Relaxed structures from a DFT study of Al substituting for Ru at the coincidence interface of RuAl(110) with Ti-terminated TiN(111)

They can include metastable forms and reference structures, such as a clean host or a free molecule. Learned potentials proposed many of the starting structures, and made any amorphous part.

A periodic cell (Al79N63Ru77Ti84), relaxed in r2SCAN with the first 68 atoms held:
303
Lattice="-2.9827 8.4365 0 -17.8964 -4.2182 0 0.049 0.2962 22.4024" pbc="T T T"
N -12.57 -0.913 18.349
N -15.535 -0.338 18.343
N -14.607 4.693 18.337
N -14.542 -3.151 18.364
N -17.485 -2.55 18.403
N -9.612 -1.518 18.416
N -18.515 0.248 18.357
N -7.617 0.705 18.439
N -10.617 1.309 18.4
N -13.598 1.882 18.378
N -16.556 2.457 18.387
N -19.497 3.048 18.406
N -8.658 3.514 18.415
N -11.647 4.104 18.364
N -3.623 5.074 18.389
N -6.622 5.694 18.447
N -4.571 7.875 18.431
N -4.587 0.071 18.464
N -2.596 2.283 18.455
N -5.631 2.909 18.454
N -9.627 6.313 18.472
Ti -12.896 -2.577 19.523
Ti -15.791 -1.997 19.533
Ti -11.995 2.434 19.497
Ti -0.883 2.808 19.515
Ti -14.958 3.036 19.514
Ti -12.997 5.222 19.54
Ti -4.922 6.165 19.546
Ti -7.98 -0.923 19.558
Ti -10.929 -0.317 19.562
Ti -13.887 0.222 19.587
Ti -2.849 0.608 19.623
Ti -16.855 0.752 19.596
Ti -5.904 1.201 19.615
Ti -8.972 1.828 19.593
Ti -3.946 3.429 19.582
Ti -17.883 3.623 19.553
Ti -7.011 4.033 19.61
Ti -10.038 4.619 19.611
Ti -1.94 5.539 19.564
Ti -7.95 6.827 19.589
Ti -2.895 8.449 19.572
Ru -15.34 4.634 21.64
Ru -18.453 4.808 21.649
Ru -12.335 0.42 21.672
Ru -9.36 0.365 21.673
Ru -15.378 0.53 21.69
Ru -18.414 0.641 21.697
Ru -0.652 0.641 21.748
Ru -12.19 4.625 21.726
Ru -3.452 4.836 21.716
Ru -6.486 0.363 21.788
Ru -9.165 4.659 21.817
Ru -6.302 4.822 21.774
Al -10.859 -1.746 21.929
Al -13.932 -1.593 21.899
Al -17.003 -1.483 21.92
Ru -3.638 0.549 21.852
Al -13.752 2.548 21.922
Al -10.732 2.527 21.921
Al -16.845 2.63 21.941
Al -7.798 2.546 21.99
Al -4.996 2.647 22.024
Al -2.088 2.718 21.974
Al -19.919 2.755 21.967
Al -10.791 6.669 22.092
Al -4.99 6.977 22.1
Al -7.888 6.814 22.215
Al -16.96 -3.944 1.527
Ru -15.45 -1.869 1.526
Ru -12.425 -1.926 1.518
Al -13.911 0.195 1.494
Al -10.909 0.164 1.51
Al -16.937 0.253 1.508
Ru -15.399 2.316 1.537
Al -16.92 4.442 1.483
Al -13.888 4.388 1.502
Al -2.036 4.492 1.54
Ru -9.429 -1.953 1.595
Ru -18.451 -1.832 1.579
Al -7.96 0.183 1.605
Al -2.052 0.276 1.621
Ru -12.386 2.28 1.552
Ru -9.416 2.286 1.6
Ru -6.466 2.32 1.646
Ru -18.429 2.37 1.556
Ru -3.515 2.364 1.631
Al -10.885 4.373 1.598
Al -4.971 4.46 1.621
Ru -3.512 6.608 1.636
Al -5.018 0.228 1.676
Al -7.905 4.412 1.664
Ru -9.439 6.503 1.729
Ru -6.463 6.574 1.74
Al -16.941 -1.871 3.65
Al -13.928 -1.888 3.622
Ru -18.429 0.242 3.641
Ru -15.425 0.227 3.609
Ru -12.421 0.214 3.615
Ru -15.417 4.428 3.606
Ru -18.414 4.453 3.618
Al -10.939 -1.902 3.663
Ru -9.45 0.211 3.678
Ru -6.477 0.222 3.747
Ru -0.52 0.245 3.688
Al -16.923 2.337 3.654
Al -13.918 2.322 3.657
Al -10.928 2.321 3.708
Al -2.016 2.346 3.737
Al -19.903 2.351 3.717
Ru -12.428 4.421 3.66
Ru -9.443 4.427 3.734
Ru -3.493 4.46 3.708
Ru -3.5 0.238 3.755
Al -7.959 2.328 3.765
Al -4.983 2.341 3.778
Ru -6.46 4.447 3.753
Al -10.945 6.54 3.757
Al -7.962 6.553 3.837
Al -4.971 6.565 3.807
Ru -15.445 -1.889 5.704
Ru -12.433 -1.884 5.728
Al -16.937 0.227 5.698
Al -13.92 0.229 5.689
Al -10.953 0.242 5.749
Al -16.919 4.443 5.708
Al -13.93 4.454 5.739
Ru -18.4 -1.899 5.81
Ru -9.44 -1.857 5.792
Al -1.989 0.221 5.837
Al -7.964 0.255 5.83
Ru -18.412 2.326 5.794
Ru -15.436 2.339 5.752
Ru -12.449 2.348 5.783
Al -19.892 4.432 5.763
Al -1.999 4.432 5.791
Al -10.971 4.457 5.811
Al -4.988 0.235 5.875
Ru -3.488 2.327 5.88
Ru -9.465 2.362 5.852
Ru -6.473 2.353 5.894
Al -4.972 4.445 5.851
Al -7.977 4.46 5.855
Ru -3.477 6.542 5.865
Ru -9.475 6.573 5.895
Ru -6.469 6.559 5.906
Al -13.969 -1.878 7.692
Al -10.908 -1.842 7.769
Ru -15.439 0.214 7.759
Al -13.985 2.375 7.836
Al -16.851 -1.925 7.872
Ru -18.387 0.169 7.877
Ru -12.448 0.21 7.874
Ru -0.46 0.184 7.927
Ru -9.481 0.304 7.91
Al -16.933 2.318 7.873
Al -11.015 2.417 7.911
Ru -18.379 4.427 7.866
Ru -15.44 4.491 7.864
Ru -12.5 4.498 7.928
Ru -3.462 0.214 7.985
Ru -6.497 0.267 7.998
Al -19.866 2.287 7.962
Al -4.975 2.332 8.026
Al -1.947 2.285 7.977
Al -7.996 2.402 8.005
Ru -3.469 4.406 7.953
Ru -9.515 4.519 7.959
Ru -6.491 4.471 7.967
Al -4.954 6.532 8.006
Al -11.016 6.621 7.998
Al -7.991 6.593 8.015
Al -14.063 0.402 9.707
Al -16.842 0.113 9.806
Al -12.418 -1.613 9.928
Al -10.951 0.539 9.86
Al -1.928 4.304 9.946
Al -19.745 4.358 9.932
Al -16.899 4.37 9.877
Al -14.045 4.452 9.939
Al -1.84 0.126 9.995
Al -4.937 0.225 10.016
Al -8.038 0.375 9.997
Al -5.002 4.439 9.973
Al -11.131 4.573 10.002
Al -8.072 4.563 9.984
Ru -15.036 -1.875 10.08
Ru -15.573 2.303 10.132
Ru -12.646 2.396 10.105
Ru -18.145 -1.99 10.157
Ru -9.734 -1.721 10.225
Ru -18.415 2.226 10.198
Ru -9.593 2.531 10.197
Ru -3.437 6.426 10.215
Ru -6.478 6.55 10.225
Ru -9.575 6.665 10.24
Ru -3.369 2.25 10.265
Ru -6.491 2.43 10.276
Ti -15.979 -1.993 12.291
Ti -13.888 0.214 12.336
Ti -11.792 2.417 12.319
Ti -1.04 2.82 12.339
Ti -14.82 3.019 12.319
Ti -17.878 3.615 12.335
Ti -12.846 5.204 12.342
Ti -4.979 6.304 12.32
Ti -7.945 6.83 12.334
Ti -12.913 -2.628 12.357
Ti -7.892 -1.07 12.372
Ti -10.833 -0.455 12.373
Ti -3.064 0.615 12.383
Ti -16.916 0.882 12.371
Ti -5.96 1.198 12.391
Ti -8.834 1.829 12.388
Ti -3.953 3.431 12.359
Ti -6.88 4.018 12.394
Ti -9.837 4.609 12.422
Ti -1.999 5.728 12.352
Ti -3.046 8.462 12.397
N -11.228 -2.094 13.476
N -14.244 -1.468 13.453
N -17.26 -0.827 13.482
N -9.238 0.13 13.511
N -12.206 0.732 13.458
N -1.366 1.166 13.506
N -15.206 1.347 13.472
N -4.313 1.768 13.549
N -18.211 1.975 13.526
N -13.17 3.532 13.508
N -2.336 4.003 13.507
N -16.194 4.144 13.465
N -5.28 4.596 13.524
N -19.23 4.767 13.457
N -8.236 5.171 13.538
N -11.214 5.739 13.52
N -6.284 -0.471 13.567
N -7.228 2.361 13.578
N -10.187 2.946 13.557
N -3.319 6.805 13.555
N -6.302 7.391 13.571
Ti -14.587 -3.137 14.652
Ti -17.56 -2.526 14.68
Ti -9.576 -1.555 14.698
Ti -12.568 -0.94 14.679
Ti -15.563 -0.338 14.668
Ti -18.565 0.294 14.703
Ti -10.562 1.273 14.702
Ti -13.538 1.857 14.66
Ti -2.64 2.295 14.718
Ti -16.527 2.489 14.681
Ti -19.522 3.111 14.706
Ti -11.557 4.089 14.734
Ti -14.559 4.694 14.691
Ti -3.638 5.131 14.715
Ti -6.612 5.708 14.724
Ti -9.575 6.291 14.736
Ti -4.629 7.93 14.745
Ti -4.645 0.082 14.769
Ti -7.613 0.674 14.75
Ti -5.605 2.893 14.757
Ti -8.568 3.497 14.765
N -12.903 -2.61 15.912
N -15.882 -2.009 15.923
N -10.916 -0.396 15.938
N -13.9 0.2 15.912
N -16.877 0.802 15.924
N -11.909 2.41 15.938
N -14.891 3.007 15.921
N -17.871 3.619 15.933
N -12.903 5.232 15.943
N -7.93 -0.993 15.983
N -2.97 0.622 15.991
N -5.946 1.224 16.009
N -8.926 1.82 15.983
N -0.974 2.819 15.953
N -3.962 3.429 15.982
N -6.94 4.042 16
N -9.921 4.639 15.985
N -1.969 5.634 15.956
N -4.955 6.248 15.986
N -7.933 6.848 16.007
N -2.962 8.449 15.958
Ti -11.239 -2.058 17.177
Ti -14.212 -1.467 17.151
Ti -17.206 -0.878 17.168
Ti -6.278 -0.45 17.246
Ti -9.279 0.162 17.216
Ti -12.259 0.757 17.184
Ti -1.29 1.14 17.227
Ti -15.222 1.342 17.19
Ti -18.198 1.92 17.2
Ti -7.269 2.355 17.241
Ti -10.27 2.962 17.193
Ti -13.265 3.556 17.152
Ti -2.313 3.94 17.207
Ti -16.23 4.159 17.16
Ti -5.302 4.564 17.238
Ti -19.193 4.757 17.193
Ti -11.266 5.781 17.227
Ti -3.269 6.754 17.212
Ti -6.263 7.377 17.246
Ti -4.267 1.754 17.271
Ti -8.294 5.192 17.258

A periodic cell (Al79N63Ru77Ti84), relaxed in r2SCAN with the first 68 atoms held:
303
Lattice="-2.9827 8.4365 0 -17.8964 -4.2182 0 0.049 0.2962 22.4024" pbc="T T T"
N -12.57 -0.913 18.349
N -15.535 -0.338 18.343
N -14.607 4.693 18.337
N -14.542 -3.151 18.364
N -17.485 -2.55 18.403
N -9.612 -1.518 18.416
N -18.515 0.248 18.357
N -7.617 0.705 18.439
N -10.617 1.309 18.4
N -13.598 1.882 18.378
N -16.556 2.457 18.387
N -19.497 3.048 18.406
N -8.658 3.514 18.415
N -11.647 4.104 18.364
N -3.623 5.074 18.389
N -6.622 5.694 18.447
N -4.571 7.875 18.431
N -4.587 0.071 18.464
N -2.596 2.283 18.455
N -5.631 2.909 18.454
N -9.627 6.313 18.472
Ti -12.896 -2.577 19.523
Ti -15.791 -1.997 19.533
Ti -11.995 2.434 19.497
Ti -0.883 2.808 19.515
Ti -14.958 3.036 19.514
Ti -12.997 5.222 19.54
Ti -4.922 6.165 19.546
Ti -7.98 -0.923 19.558
Ti -10.929 -0.317 19.562
Ti -13.887 0.222 19.587
Ti -2.849 0.608 19.623
Ti -16.855 0.752 19.596
Ti -5.904 1.201 19.615
Ti -8.972 1.828 19.593
Ti -3.946 3.429 19.582
Ti -17.883 3.623 19.553
Ti -7.011 4.033 19.61
Ti -10.038 4.619 19.611
Ti -1.94 5.539 19.564
Ti -7.95 6.827 19.589
Ti -2.895 8.449 19.572
Ru -15.34 4.634 21.64
Ru -18.453 4.808 21.649
Ru -12.335 0.42 21.672
Ru -9.36 0.365 21.673
Ru -15.378 0.53 21.69
Ru -18.414 0.641 21.697
Ru -0.652 0.641 21.748
Ru -12.19 4.625 21.726
Ru -3.452 4.836 21.716
Ru -6.486 0.363 21.788
Ru -9.165 4.659 21.817
Ru -6.302 4.822 21.774
Al -10.859 -1.746 21.929
Al -13.932 -1.593 21.899
Al -17.003 -1.483 21.92
Ru -3.638 0.549 21.852
Al -13.752 2.548 21.922
Al -10.732 2.527 21.921
Al -16.845 2.63 21.941
Al -7.798 2.546 21.99
Al -4.996 2.647 22.024
Al -2.088 2.718 21.974
Al -19.919 2.755 21.967
Al -10.791 6.669 22.092
Al -4.99 6.977 22.1
Al -7.888 6.814 22.215
Al -16.95 -3.959 1.534
Ru -15.444 -1.887 1.53
Ru -12.42 -1.942 1.521
Al -10.902 0.15 1.51
Al -16.931 0.239 1.507
Al -13.903 0.18 1.493
Ru -15.393 2.3 1.531
Ru -12.377 2.263 1.545
Al -16.915 4.429 1.486
Al -13.883 4.374 1.498
Al -2.025 4.477 1.546
Ru -9.422 -1.969 1.598
Ru -18.439 -1.848 1.588
Al -7.948 0.166 1.599
Al -2.039 0.263 1.626
Ru -9.402 2.269 1.59
Ru -6.455 2.303 1.644
Ru -3.504 2.348 1.634
Ru -18.422 2.355 1.554
Al -10.873 4.358 1.591
Al -4.962 4.445 1.622
Ru -3.508 6.592 1.634
Al -5.008 0.212 1.678
Al -7.891 4.399 1.66
Ru -9.433 6.486 1.733
Ru -6.454 6.56 1.74
Al -13.917 -1.918 3.642
Ru -18.406 0.208 3.649
Ru -15.414 0.191 3.605
Ru -12.409 0.178 3.613
Al -16.907 2.311 3.638
Al -13.905 2.292 3.631
Ru -18.398 4.426 3.63
Ru -15.403 4.411 3.606
Ru -12.411 4.393 3.649
Al -16.91 -1.904 3.682
Al -10.923 -1.928 3.677
Ru -9.424 0.177 3.669
Ru -6.463 0.192 3.747
Ru -0.501 0.22 3.697
Al -19.897 2.323 3.699
Al -10.895 2.288 3.673
Al -1.997 2.318 3.745
Ru -9.423 4.402 3.727
Ru -3.479 4.43 3.711
Ru -3.481 0.211 3.757
Al -7.938 2.301 3.758
Al -4.969 2.313 3.779
Ru -6.442 4.421 3.755
Al -10.937 6.51 3.775
Al -7.942 6.526 3.836
Al -4.952 6.538 3.811
Al -16.893 0.178 5.716
Al -13.923 0.189 5.684
Al -10.906 0.192 5.724
Ru -15.411 2.3 5.719
Ru -12.394 2.311 5.716
Al -16.897 4.399 5.723
Al -13.909 4.411 5.724
Ru -18.374 -1.94 5.827
Ru -15.393 -1.928 5.765
Ru -12.411 -1.921 5.755
Ru -9.436 -1.907 5.827
Al -7.946 0.206 5.828
Al -1.964 0.183 5.843
Ru -18.412 2.277 5.756
Ru -9.438 2.321 5.835
Al -19.857 4.403 5.782
Al -10.933 4.427 5.795
Al -1.984 4.382 5.793
Al -4.964 0.197 5.871
Ru -6.455 2.313 5.894
Ru -3.47 2.287 5.882
Al -7.953 4.422 5.857
Al -4.949 4.408 5.861
Ru -9.444 6.536 5.895
Ru -6.446 6.521 5.908
Ru -3.446 6.505 5.867
Al -16.947 2.269 7.738
Al -13.876 2.304 7.692
Al -13.865 -1.948 7.826
Ru -12.416 0.215 7.763
Al -16.831 -1.996 7.895
Al -10.919 -1.893 7.885
Ru -18.353 0.117 7.878
Ru -0.429 0.111 7.94
Ru -15.408 0.213 7.855
Ru -9.449 0.253 7.906
Al -10.994 2.347 7.889
Ru -18.332 4.363 7.899
Ru -15.389 4.363 7.871
Ru -12.449 4.434 7.894
Ru -6.457 0.231 7.989
Ru -3.438 0.163 7.985
Al -19.803 2.235 7.971
Al -1.936 2.229 7.98
Al -7.986 2.348 8.004
Al -4.947 2.297 8.028
Ru -9.489 4.445 7.957
Ru -6.47 4.42 7.977
Ru -3.426 4.369 7.965
Al -7.962 6.535 8.022
Al -4.924 6.473 8.003
Al -10.952 6.57 7.994
Al -13.821 0.049 9.7
Al -11.034 0.323 9.802
Al -16.903 -0.104 9.857
Al -15.449 2.103 9.896
Al -16.812 4.44 9.905
Al -13.949 4.522 9.902
Al -1.85 0.031 10.002
Al -4.901 0.185 10.023
Al -7.973 0.346 9.982
Al -19.696 4.254 9.966
Al -1.857 4.274 9.962
Al -4.962 4.397 9.971
Al -11.103 4.486 9.987
Al -8.088 4.465 9.992
Ru -15.218 -1.965 10.079
Ru -12.307 -1.849 10.112
Ru -12.83 2.31 10.105
Ru -18.231 -2.144 10.189
Ru -9.451 -1.767 10.233
Ru -18.098 2.167 10.195
Ru -9.694 2.379 10.179
Ru -3.332 6.369 10.223
Ru -6.43 6.481 10.226
Ru -9.478 6.604 10.242
Ru -3.372 2.229 10.269
Ru -6.499 2.404 10.273
Ti -12.973 -2.576 12.316
Ti -16.023 -1.975 12.31
Ti -13.899 0.233 12.339
Ti -11.815 2.44 12.287
Ti -12.877 5.246 12.32
Ti -4.979 6.305 12.327
Ti -7.949 6.83 12.328
Ti -7.922 -1.059 12.355
Ti -10.865 -0.445 12.359
Ti -3.058 0.616 12.38
Ti -16.953 0.897 12.389
Ti -5.954 1.198 12.391
Ti -8.842 1.841 12.37
Ti -1.053 2.827 12.354
Ti -14.842 3.06 12.366
Ti -3.949 3.431 12.365
Ti -17.933 3.669 12.36
Ti -6.877 4.022 12.404
Ti -9.852 4.626 12.412
Ti -2.011 5.746 12.367
Ti -3.069 8.484 12.407
N -12.216 0.75 13.434
N -15.23 1.378 13.445
N -16.283 -3.645 13.489
N -11.248 -2.075 13.477
N -14.277 -1.435 13.461
N -17.279 -0.808 13.498
N -9.242 0.144 13.494
N -1.377 1.176 13.527
N -18.231 1.996 13.539
N -10.201 2.956 13.541
N -13.203 3.551 13.48
N -2.346 4.017 13.516
N -16.232 4.162 13.469
N -5.283 4.599 13.53
N -8.243 5.173 13.535
N -11.226 5.75 13.513
N -6.283 -0.469 13.563
N -4.312 1.77 13.552
N -7.232 2.364 13.575
N -3.328 6.811 13.567
N -6.303 7.392 13.573
Ti -14.587 -3.125 14.652
Ti -17.571 -2.512 14.698
Ti -9.578 -1.538 14.702
Ti -12.576 -0.922 14.679
Ti -15.576 -0.291 14.67
Ti -18.581 0.306 14.714
Ti -7.617 0.679 14.742
Ti -10.572 1.28 14.687
Ti -13.559 1.869 14.652
Ti -2.651 2.3 14.729
Ti -16.55 2.499 14.684
Ti -19.54 3.124 14.722
Ti -11.585 4.093 14.716
Ti -14.577 4.711 14.675
Ti -3.649 5.132 14.724
Ti -6.621 5.708 14.727
Ti -9.579 6.296 14.732
Ti -4.646 0.085 14.769
Ti -5.611 2.894 14.76
Ti -8.579 3.501 14.762
Ti -4.639 7.933 14.755
N -12.911 -2.598 15.914
N -15.889 -1.994 15.928
N -10.923 -0.386 15.933
N -13.906 0.213 15.913
N -16.886 0.814 15.934
N -11.919 2.417 15.929
N -14.9 3.019 15.916
N -17.88 3.631 15.938
N -12.913 5.238 15.936
N -7.936 -0.988 15.978
N -2.976 0.625 15.995
N -5.951 1.225 16.007
N -8.932 1.823 15.976
N -0.983 2.827 15.962
N -3.969 3.432 15.986
N -6.948 4.043 15.999
N -9.933 4.641 15.976
N -1.978 5.642 15.964
N -4.962 6.25 15.99
N -7.938 6.849 16.005
N -2.971 8.457 15.968
Ti -14.216 -1.461 17.149
Ti -11.243 -2.056 17.169
Ti -17.207 -0.872 17.172
Ti -6.285 -0.45 17.24
Ti -9.283 0.165 17.213
Ti -12.264 0.763 17.179
Ti -1.293 1.142 17.23
Ti -15.222 1.348 17.192
Ti -18.198 1.923 17.201
Ti -7.274 2.356 17.239
Ti -10.273 2.964 17.189
Ti -13.266 3.559 17.152
Ti -2.315 3.942 17.212
Ti -16.233 4.166 17.158
Ti -5.306 4.565 17.238
Ti -19.195 4.76 17.198
Ti -11.27 5.781 17.223
Ti -3.272 6.756 17.218
Ti -6.269 7.378 17.248
Ti -4.269 1.754 17.272
Ti -8.297 5.194 17.259

A periodic cell (Al79N63Ru77Ti84), relaxed in r2SCAN with the first 68 atoms held:
303
Lattice="-2.9827 8.4365 0 -17.8964 -4.2182 0 0.049 0.2962 22.4024" pbc="T T T"
N -12.57 -0.913 18.349
N -15.535 -0.338 18.343
N -14.607 4.693 18.337
N -14.542 -3.151 18.364
N -17.485 -2.55 18.403
N -9.612 -1.518 18.416
N -18.515 0.248 18.357
N -7.617 0.705 18.439
N -10.617 1.309 18.4
N -13.598 1.882 18.378
N -16.556 2.457 18.387
N -19.497 3.048 18.406
N -8.658 3.514 18.415
N -11.647 4.104 18.364
N -3.623 5.074 18.389
N -6.622 5.694 18.447
N -4.571 7.875 18.431
N -4.587 0.071 18.464
N -2.596 2.283 18.455
N -5.631 2.909 18.454
N -9.627 6.313 18.472
Ti -12.896 -2.577 19.523
Ti -15.791 -1.997 19.533
Ti -11.995 2.434 19.497
Ti -0.883 2.808 19.515
Ti -14.958 3.036 19.514
Ti -12.997 5.222 19.54
Ti -4.922 6.165 19.546
Ti -7.98 -0.923 19.558
Ti -10.929 -0.317 19.562
Ti -13.887 0.222 19.587
Ti -2.849 0.608 19.623
Ti -16.855 0.752 19.596
Ti -5.904 1.201 19.615
Ti -8.972 1.828 19.593
Ti -3.946 3.429 19.582
Ti -17.883 3.623 19.553
Ti -7.011 4.033 19.61
Ti -10.038 4.619 19.611
Ti -1.94 5.539 19.564
Ti -7.95 6.827 19.589
Ti -2.895 8.449 19.572
Ru -15.34 4.634 21.64
Ru -18.453 4.808 21.649
Ru -12.335 0.42 21.672
Ru -9.36 0.365 21.673
Ru -15.378 0.53 21.69
Ru -18.414 0.641 21.697
Ru -0.652 0.641 21.748
Ru -12.19 4.625 21.726
Ru -3.452 4.836 21.716
Ru -6.486 0.363 21.788
Ru -9.165 4.659 21.817
Ru -6.302 4.822 21.774
Al -10.859 -1.746 21.929
Al -13.932 -1.593 21.899
Al -17.003 -1.483 21.92
Ru -3.638 0.549 21.852
Al -13.752 2.548 21.922
Al -10.732 2.527 21.921
Al -16.845 2.63 21.941
Al -7.798 2.546 21.99
Al -4.996 2.647 22.024
Al -2.088 2.718 21.974
Al -19.919 2.755 21.967
Al -10.791 6.669 22.092
Al -4.99 6.977 22.1
Al -7.888 6.814 22.215
Al -16.952 -3.963 1.535
Ru -15.447 -1.892 1.533
Ru -12.428 -1.948 1.519
Al -10.906 0.145 1.508
Al -16.934 0.235 1.508
Al -13.91 0.177 1.489
Ru -15.398 2.296 1.539
Al -16.92 4.423 1.486
Al -13.889 4.369 1.501
Al -2.028 4.472 1.543
Ru -9.428 -1.974 1.596
Ru -18.442 -1.854 1.588
Al -7.953 0.163 1.603
Al -2.043 0.256 1.627
Ru -18.425 2.349 1.56
Ru -12.384 2.259 1.552
Ru -9.413 2.265 1.595
Ru -6.459 2.298 1.642
Ru -3.507 2.342 1.633
Al -10.882 4.354 1.595
Al -4.965 4.44 1.625
Ru -3.503 6.586 1.635
Al -5.012 0.207 1.678
Al -7.897 4.393 1.663
Ru -9.438 6.48 1.726
Ru -6.456 6.552 1.734
Al -13.923 -1.928 3.641
Ru -18.418 0.2 3.649
Ru -15.421 0.184 3.607
Ru -12.422 0.174 3.609
Ru -18.402 4.415 3.635
Ru -15.417 4.391 3.612
Al -16.916 -1.914 3.679
Al -10.951 -1.937 3.654
Ru -9.441 0.174 3.672
Ru -6.469 0.184 3.744
Ru -0.504 0.21 3.697
Al -19.889 2.313 3.723
Al -16.916 2.295 3.658
Al -13.917 2.283 3.654
Al -10.923 2.282 3.701
Al -2.005 2.306 3.745
Ru -12.428 4.382 3.656
Ru -9.437 4.386 3.726
Ru -3.477 4.42 3.71
Ru -3.488 0.202 3.757
Al -7.948 2.289 3.761
Al -4.974 2.302 3.782
Ru -6.45 4.404 3.753
Al -10.948 6.501 3.759
Al -7.949 6.512 3.816
Al -4.947 6.526 3.79
Al -16.915 0.16 5.708
Al -13.923 0.175 5.678
Al -10.936 0.198 5.725
Al -16.902 4.384 5.734
Al -13.938 4.39 5.736
Ru -18.385 -1.954 5.824
Ru -15.405 -1.95 5.761
Ru -12.425 -1.932 5.755
Ru -9.487 -1.92 5.778
Al -7.957 0.187 5.826
Al -1.975 0.171 5.843
Ru -18.393 2.265 5.805
Ru -15.431 2.274 5.757
Ru -12.443 2.3 5.771
Ru -9.451 2.312 5.843
Al -19.871 4.381 5.78
Al -10.95 4.412 5.8
Al -4.955 4.384 5.849
Al -1.987 4.375 5.803
Al -4.977 0.178 5.884
Ru -6.466 2.287 5.898
Ru -3.476 2.27 5.886
Al -7.967 4.405 5.858
Ru -9.453 6.517 5.864
Ru -6.433 6.505 5.864
Ru -3.459 6.489 5.866
Al -13.87 -1.961 7.834
Ru -15.418 0.123 7.781
Ru -12.435 0.195 7.779
Al -13.983 2.278 7.84
Al -11.047 6.529 7.826
Al -16.848 -2.01 7.9
Al -10.923 -1.913 7.886
Ru -18.361 0.106 7.884
Ru -0.453 0.107 7.936
Ru -9.465 0.23 7.899
Al -16.905 2.246 7.896
Al -10.994 2.335 7.894
Ru -18.364 4.344 7.886
Ru -15.413 4.389 7.863
Ru -12.474 4.411 7.889
Al -7.896 6.507 7.897
Ru -3.45 0.145 7.999
Al -19.849 2.216 7.97
Al -4.971 2.249 8.024
Al -1.939 2.224 7.982
Al -7.985 2.32 7.989
Ru -3.46 4.344 7.961
Ru -6.472 4.391 7.965
Ru -9.498 4.483 8.017
Al -4.953 6.462 7.998
Ru -6.48 0.121 8.063
Al -13.931 0.13 9.7
Al -16.826 -0.003 9.839
Al -11.004 0.306 9.798
Al -19.739 4.268 9.949
Al -16.81 4.327 9.893
Al -1.9 4.266 9.947
Al -14.015 4.41 9.91
Al -1.851 0.051 10.008
Al -8.08 0.4 10.001
Al -11.216 4.327 9.987
Al -7.987 4.349 9.975
Al -5.018 4.371 9.984
Ru -15.169 -2.019 10.081
Ru -12.269 -1.825 10.125
Al -4.866 0.233 10.059
Ru -12.68 2.267 10.087
Al -9.545 6.559 10.075
Ru -18.191 -2.085 10.178
Ru -9.293 -1.84 10.199
Ru -18.374 2.155 10.195
Ru -15.519 2.152 10.155
Ru -9.664 2.395 10.182
Ru -3.441 6.356 10.211
Ru -6.537 6.481 10.226
Ru -3.354 2.238 10.269
Ru -6.478 2.313 10.261
Ti -12.962 -2.573 12.303
Ti -16.006 -1.982 12.294
Ti -13.905 0.245 12.326
Ti -11.81 2.444 12.307
Ti -1.036 2.836 12.344
Ti -14.835 3.03 12.306
Ti -17.905 3.641 12.337
Ti -12.885 5.248 12.327
Ti -2.001 5.744 12.343
Ti -4.982 6.305 12.311
Ti -7.931 -1.016 12.41
Ti -10.889 -0.43 12.357
Ti -3.051 0.635 12.384
Ti -16.919 0.905 12.37
Ti -5.945 1.234 12.427
Ti -8.844 1.858 12.385
Ti -3.945 3.45 12.367
Ti -6.883 4.053 12.423
Ti -9.881 4.651 12.391
Ti -7.924 6.851 12.384
Ti -3.065 8.475 12.401
N -12.216 0.754 13.445
N -16.266 -3.653 13.464
N -11.246 -2.07 13.476
N -14.274 -1.439 13.456
N -17.267 -0.808 13.489
N -9.239 0.154 13.498
N -1.368 1.18 13.517
N -15.219 1.372 13.475
N -18.219 1.991 13.528
N -10.194 2.977 13.548
N -13.184 3.555 13.492
N -2.334 4.019 13.51
N -16.214 4.159 13.455
N -5.28 4.61 13.533
N -8.255 5.185 13.537
N -11.228 5.767 13.522
N -6.284 -0.451 13.571
N -4.3 1.787 13.562
N -7.234 2.385 13.583
N -3.328 6.815 13.557
N -6.306 7.406 13.573
Ti -14.592 -3.127 14.645
Ti -17.564 -2.512 14.688
Ti -9.584 -1.529 14.707
Ti -12.573 -0.923 14.671
Ti -15.576 -0.312 14.671
Ti -18.569 0.312 14.704
Ti -10.567 1.282 14.69
Ti -13.545 1.875 14.659
Ti -2.643 2.306 14.728
Ti -16.536 2.503 14.678
Ti -19.528 3.123 14.709
Ti -11.568 4.109 14.716
Ti -14.57 4.711 14.67
Ti -3.642 5.142 14.717
Ti -6.615 5.72 14.732
Ti -9.576 6.308 14.743
Ti -4.638 7.937 14.749
Ti -4.649 0.097 14.776
Ti -7.607 0.695 14.754
Ti -5.607 2.912 14.771
Ti -8.577 3.517 14.761
N -12.908 -2.6 15.909
N -15.885 -1.998 15.925
N -10.924 -0.381 15.935
N -13.904 0.213 15.91
N -16.882 0.813 15.929
N -11.913 2.423 15.931
N -14.895 3.02 15.915
N -17.877 3.63 15.933
N -12.913 5.241 15.936
N -7.936 -0.982 15.983
N -2.971 0.629 15.997
N -5.949 1.234 16.013
N -8.932 1.832 15.979
N -0.976 2.828 15.957
N -3.962 3.439 15.987
N -6.947 4.049 16.003
N -9.93 4.65 15.979
N -1.971 5.643 15.958
N -4.958 6.254 15.989
N -7.938 6.855 16.008
N -2.967 8.456 15.96
Ti -14.214 -1.462 17.145
Ti -11.242 -2.053 17.172
Ti -17.206 -0.873 17.169
Ti -6.283 -0.447 17.247
Ti -9.282 0.167 17.215
Ti -12.261 0.762 17.182
Ti -1.29 1.143 17.231
Ti -15.222 1.348 17.19
Ti -18.198 1.924 17.199
Ti -7.272 2.358 17.245
Ti -10.275 2.965 17.19
Ti -13.269 3.561 17.152
Ti -2.312 3.944 17.209
Ti -16.231 4.164 17.154
Ti -5.303 4.568 17.241
Ti -19.194 4.761 17.194
Ti -11.27 5.782 17.226
Ti -3.27 6.757 17.214
Ti -6.266 7.381 17.248
Ti -4.268 1.757 17.273
Ti -8.296 5.196 17.261
